Relaxed structures from a DFT study of gaseous Zr(SiMe3)Cl3; name: trichloro(trimethylsilyl)zirconium

They can include metastable forms and fragments. An ion may have rearranged or come apart. Learned potentials proposed many of the starting structures.

The neutral form of Zr(SiMe3)Cl3 (3 C, 3 Cl, 9 H, 1 Si and 1 Zr atoms, singlet), relaxed in ωB97X-D3(BJ):
17
pbc="F F F"
Zr -0.573 -1.784 1.623
C -1.044 1.638 0.195
Si 0.044 0.139 -0.124
C 1.853 0.607 0.087
C -0.25 -0.504 -1.867
H -2.111 1.39 0.081
H -0.804 2.443 -0.52
H -0.892 2.033 1.212
H 2.052 0.987 1.101
H 2.514 -0.256 -0.09
H 2.129 1.398 -0.631
H 0.375 -1.385 -2.079
H -1.303 -0.789 -2.015
H -0.002 0.275 -2.608
Cl 0.918 -3.431 0.935
Cl -2.817 -2.087 1.091
Cl -0.091 -0.674 3.609

The cation of Zr(SiMe3)Cl3 (3 C, 3 Cl, 9 H, 1 Si and 1 Zr atoms, charge +1, doublet), relaxed in ωB97X-D3(BJ):
17
pbc="F F F"
Zr -0.966 -1.311 1.78
C -0.815 1.786 -0.125
Si 0.189 0.253 -0.343
C 1.944 0.287 0.227
C -0.229 -0.852 -1.762
H -1.89 1.608 -0.27
H -0.488 2.5 -0.904
H -0.645 2.262 0.852
H 2.059 0.786 1.2
H 2.39 -0.718 0.269
H 2.515 0.873 -0.518
H 0.253 -1.837 -1.684
H -1.314 -0.977 -1.891
H 0.16 -0.363 -2.676
Cl 0.366 -3.147 1.472
Cl -3.093 -1.321 0.931
Cl -0.436 0.17 3.443

The anion of Zr(SiMe3)Cl3 (3 C, 3 Cl, 9 H, 1 Si and 1 Zr atoms, charge -1, doublet), relaxed in ωB97X-D3(BJ):
17
pbc="F F F"
Zr -0.641 -1.861 1.689
C -0.961 1.669 0.167
Si 0.049 0.068 -0.051
C 1.866 0.643 0.026
C -0.208 -0.438 -1.869
H -2.039 1.477 0.037
H -0.658 2.44 -0.565
H -0.818 2.082 1.18
H 2.107 1.041 1.026
H 2.549 -0.201 -0.169
H 2.075 1.434 -0.718
H 0.394 -1.329 -2.112
H -1.265 -0.69 -2.061
H 0.083 0.375 -2.559
Cl 0.816 -3.557 0.769
Cl -2.943 -2.646 1.537
Cl -0.407 -0.504 3.676

The neutral form of Zr(SiMe3)Cl2 (3 C, 2 Cl, 9 H, 1 Si and 1 Zr atoms, doublet), relaxed in ωB97X-D3(BJ):
16
pbc="F F F"
Zr -2.589 0.63 0.424
C 1.097 1.548 -0.241
Si 0.045 0.002 0.007
C 0.741 -0.954 1.48
C 0.222 -1.092 -1.521
H 0.759 2.131 -1.113
H 1.054 2.21 0.639
H 2.152 1.273 -0.406
H 1.795 -1.224 1.292
H 0.709 -0.36 2.407
H 0.184 -1.888 1.658
H 1.28 -1.367 -1.672
H -0.357 -2.024 -1.418
H -0.125 -0.58 -2.433
Cl -2.975 2.921 0.74
Cl -3.992 -1.227 0.157

The cation of Zr(SiMe3)Cl2 (3 C, 2 Cl, 9 H, 1 Si and 1 Zr atoms, charge +1, singlet), relaxed in ωB97X-D3(BJ):
16
pbc="F F F"
Zr -1.932 0.415 1.171
C 1.237 1.454 -0.719
Si -0.034 0.136 -0.452
C 0.156 -0.475 1.525
C 0.159 -1.384 -1.49
H 1.077 1.9 -1.715
H 1.165 2.261 0.024
H 2.256 1.035 -0.703
H 1.187 -0.821 1.342
H 0.266 0.27 2.346
H -0.368 -1.382 1.9
H 1.196 -1.756 -1.464
H -0.524 -2.19 -1.183
H -0.076 -1.129 -2.537
Cl -2.177 2.671 1.481
Cl -3.588 -1.005 0.473

The anion of Zr(SiMe3)Cl2 (3 C, 2 Cl, 9 H, 1 Si and 1 Zr atoms, charge -1, triplet), relaxed in ωB97X-D3(BJ):
16
pbc="F F F"
Zr -2.501 0.565 1.182
C 0.91 1.569 -0.353
Si -0.085 -0.018 0.035
C 1.143 -1.064 1.067
C -0.1 -0.945 -1.64
H 0.358 2.224 -1.048
H 1.1 2.153 0.564
H 1.886 1.325 -0.813
H 2.096 -1.219 0.527
H 1.368 -0.572 2.028
H 0.717 -2.056 1.297
H 0.925 -1.107 -2.023
H -0.586 -1.931 -1.539
H -0.665 -0.377 -2.398
Cl -2.882 2.957 1.423
Cl -3.682 -1.503 1.691
